Relaxed structures from a DFT study of CH3C(C)CH adsorbed on Ni(111)

They can include metastable forms and reference structures, such as a clean host or a free molecule. Learned potentials proposed many of the starting structures, and made any amorphous part.

A slab (C4H4Ni64, net moment 37.4 μB), relaxed in rev-vdW-DF2 with the first 32 atoms held:
72
Lattice="9.8909 0 0 -4.9455 8.5658 0 0 0 22.5" pbc="T T F"
Ni 0 0 6
Ni 2.473 0 6
Ni 4.946 0 6
Ni 7.418 0 6
Ni -1.236 2.141 6
Ni 1.236 2.141 6
Ni 3.709 2.141 6
Ni 6.182 2.141 6
Ni -2.473 4.283 6
Ni 0 4.283 6
Ni 2.473 4.283 6
Ni 4.946 4.283 6
Ni -3.709 6.424 6
Ni -1.236 6.424 6
Ni 1.236 6.424 6
Ni 3.709 6.424 6
Ni 0 1.428 8.019
Ni 2.473 1.428 8.019
Ni 4.946 1.428 8.019
Ni 7.418 1.428 8.019
Ni -1.236 3.569 8.019
Ni 1.236 3.569 8.019
Ni 3.709 3.569 8.019
Ni 6.182 3.569 8.019
Ni -2.473 5.71 8.019
Ni 0 5.71 8.019
Ni 2.473 5.71 8.019
Ni 4.946 5.71 8.019
Ni -3.709 7.852 8.019
Ni -1.236 7.852 8.019
Ni 1.236 7.852 8.019
Ni 3.709 7.852 8.019
Ni 1.244 0.711 10.026
Ni 3.714 0.712 10.039
Ni 6.184 0.705 10.023
Ni 8.656 0.711 10.032
Ni -0.002 2.858 10.021
Ni 2.475 2.853 10.032
Ni 4.949 2.851 10.038
Ni 7.42 2.857 10.021
Ni -1.232 5 10.028
Ni 1.25 4.993 10.045
Ni 3.714 4.984 10.038
Ni 6.175 4.98 10.046
Ni -2.468 7.127 10.027
Ni 2.476 7.131 10.03
Ni 4.953 7.129 10.027
Ni 0.004 7.15 10.051
Ni -1.226 2.139 12.025
Ni 1.176 2.131 12.009
Ni 6.252 2.125 12.05
Ni -2.46 4.28 12.02
Ni 0.001 4.283 12.028
Ni -1.227 6.42 12.032
Ni 1.244 6.417 12.031
Ni 3.722 6.441 12.019
Ni 6.19 6.407 12.032
Ni -2.506 8.515 12.016
Ni 2.514 8.538 12.033
Ni -4.939 8.554 12.028
Ni 3.592 2.108 12.075
Ni 2.472 4.288 12.09
Ni 4.953 4.298 12.127
Ni 0.029 8.542 12.156
C 5.016 1.472 13.213
C 3.893 3.566 13.526
C 4.2 2.267 14.069
H 3.248 4.191 14.18
H 3.509 0.652 15.312
C 3.605 1.746 15.346
H 2.617 2.192 15.532
H 4.264 2.004 16.19

A slab (C4H4Ni64, net moment 37.8 μB), relaxed in rev-vdW-DF2 with the first 32 atoms held:
72
Lattice="9.8909 0 0 -4.9455 8.5658 0 0 0 22.5" pbc="T T F"
Ni 0 0 6
Ni 2.473 0 6
Ni 4.946 0 6
Ni 7.418 0 6
Ni -1.236 2.141 6
Ni 1.236 2.141 6
Ni 3.709 2.141 6
Ni 6.182 2.141 6
Ni -2.473 4.283 6
Ni 0 4.283 6
Ni 2.473 4.283 6
Ni 4.946 4.283 6
Ni -3.709 6.424 6
Ni -1.236 6.424 6
Ni 1.236 6.424 6
Ni 3.709 6.424 6
Ni 0 1.428 8.019
Ni 2.473 1.428 8.019
Ni 4.946 1.428 8.019
Ni 7.418 1.428 8.019
Ni -1.236 3.569 8.019
Ni 1.236 3.569 8.019
Ni 3.709 3.569 8.019
Ni 6.182 3.569 8.019
Ni -2.473 5.71 8.019
Ni 0 5.71 8.019
Ni 2.473 5.71 8.019
Ni 4.946 5.71 8.019
Ni -3.709 7.852 8.019
Ni -1.236 7.852 8.019
Ni 1.236 7.852 8.019
Ni 3.709 7.852 8.019
Ni 1.246 0.712 10.03
Ni 3.718 0.72 10.041
Ni 6.184 0.71 10.014
Ni 8.658 0.713 10.031
Ni 2.494 2.847 10.05
Ni 0.01 2.852 10.031
Ni 4.952 2.861 10.021
Ni 7.425 2.86 10.048
Ni -1.24 4.988 10.035
Ni 1.235 4.992 10.023
Ni 3.708 4.997 10.027
Ni 6.189 4.993 10.035
Ni -2.473 7.134 10.042
Ni -0.001 7.138 10.024
Ni 2.473 7.137 10.021
Ni 4.958 7.131 10.043
Ni 0.018 0.001 12.033
Ni -1.203 2.13 12.03
Ni 1.252 2.134 12.036
Ni 6.239 2.091 12.047
Ni 0.001 4.274 12.03
Ni 2.428 4.295 12.015
Ni -1.205 6.424 12.017
Ni 1.239 6.421 12.023
Ni 3.675 6.473 12.017
Ni 0.012 8.53 12.025
Ni -2.464 8.564 12.031
Ni 2.489 8.559 12.024
Ni -2.441 4.288 12.135
Ni 4.879 4.38 12.072
Ni -3.691 6.431 12.098
Ni 3.718 2.121 12.153
C 5.041 2.829 13.201
C 6.289 4.841 13.541
C 5.323 3.921 14.076
H 6.5 5.711 14.199
H 3.572 3.712 15.31
C 4.577 4.155 15.358
H 4.49 5.229 15.575
H 5.118 3.677 16.191

A slab (C4H4Ni64, net moment 37.5 μB), relaxed in rev-vdW-DF2 with the first 32 atoms held:
72
Lattice="9.8909 0 0 -4.9455 8.5658 0 0 0 22.5" pbc="T T F"
Ni 0 0 6
Ni 2.473 0 6
Ni 4.946 0 6
Ni 7.418 0 6
Ni -1.236 2.141 6
Ni 1.236 2.141 6
Ni 3.709 2.141 6
Ni 6.182 2.141 6
Ni -2.473 4.283 6
Ni 0 4.283 6
Ni 2.473 4.283 6
Ni 4.946 4.283 6
Ni -3.709 6.424 6
Ni -1.236 6.424 6
Ni 1.236 6.424 6
Ni 3.709 6.424 6
Ni 0 1.428 8.019
Ni 2.473 1.428 8.019
Ni 4.946 1.428 8.019
Ni 7.418 1.428 8.019
Ni -1.236 3.569 8.019
Ni 1.236 3.569 8.019
Ni 3.709 3.569 8.019
Ni 6.182 3.569 8.019
Ni -2.473 5.71 8.019
Ni 0 5.71 8.019
Ni 2.473 5.71 8.019
Ni 4.946 5.71 8.019
Ni -3.709 7.852 8.019
Ni -1.236 7.852 8.019
Ni 1.236 7.852 8.019
Ni 3.709 7.852 8.019
Ni 1.233 0.714 10.027
Ni 3.714 0.71 10.041
Ni 6.187 0.709 10.039
Ni 8.644 0.706 10.045
Ni 0.009 2.85 10.027
Ni 7.425 2.845 10.022
Ni 4.943 2.85 10.024
Ni -1.229 4.985 10.021
Ni 1.246 5.002 10.045
Ni 3.709 4.992 10.031
Ni 6.186 4.988 10.032
Ni -2.466 7.137 10.026
Ni 0.005 7.132 10.031
Ni 2.471 7.138 10.039
Ni 4.948 7.138 10.027
Ni 2.489 2.843 10.053
Ni -1.225 2.139 12.02
Ni 1.243 2.139 12.031
Ni -2.459 4.277 12.024
Ni 0.008 4.271 12.028
Ni 2.477 4.277 12.031
Ni 4.948 4.316 12.032
Ni -1.27 6.366 12.01
Ni 3.74 6.41 12.02
Ni 6.183 6.42 12.03
Ni -2.528 8.55 12.016
Ni 4.941 8.565 12.033
Ni 6.209 2.196 12.053
Ni 1.252 6.406 12.094
Ni -0.08 8.463 12.075
Ni 2.5 8.549 12.126
Ni 3.712 2.159 12.159
C 5.033 1.441 13.215
C 1.333 7.982 13.523
C 5.317 0.336 14.071
H 1.545 7.105 14.173
H 3.564 0.517 15.305
C 4.575 0.088 15.353
H -0.442 7.578 15.568
H 5.109 0.573 16.187
